Relaxed point defects in K8Nb2O9 (P-1)

Each is one defect in a periodic cell, named by the atoms that it adds and removes. Nearby atoms may have rearranged, and its site needn't be the most stable one. Unless it was free, the lattice is the bulk crystal's, which may come from another functional.

One interstitial O atom (K8Nb2O10), relaxed in r2SCAN with the lattice free:
20
Lattice="1.3659 -6.4073 -0.1644 -6.6966 0.0547 0.3604 3.7625 -2.8334 -9.4112" pbc="T T T"
O 4.554 -9.129 -9.275
K -0.729 -6.943 -8.708
K 1.449 -2.635 -7.372
O 3.053 -5.954 -7.326
K -2.02 -3.601 -6.78
O 0.733 -7.675 -6.538
O 0.34 -4.784 -6.204
Nb 1.641 -6.115 -6.111
K -1.676 -6.547 -5.024
O -3.718 -2.902 -4.805
O 2.318 -6.402 -4.415
K 0.276 -2.757 -4.196
Nb -3.041 -3.188 -3.109
O -1.74 -4.519 -3.017
O -2.133 -1.628 -2.683
K 0.62 -5.702 -2.441
O -4.453 -3.349 -1.894
K -2.85 -6.668 -1.849
K -0.671 -2.361 -0.513
O -5.954 -0.175 0.055
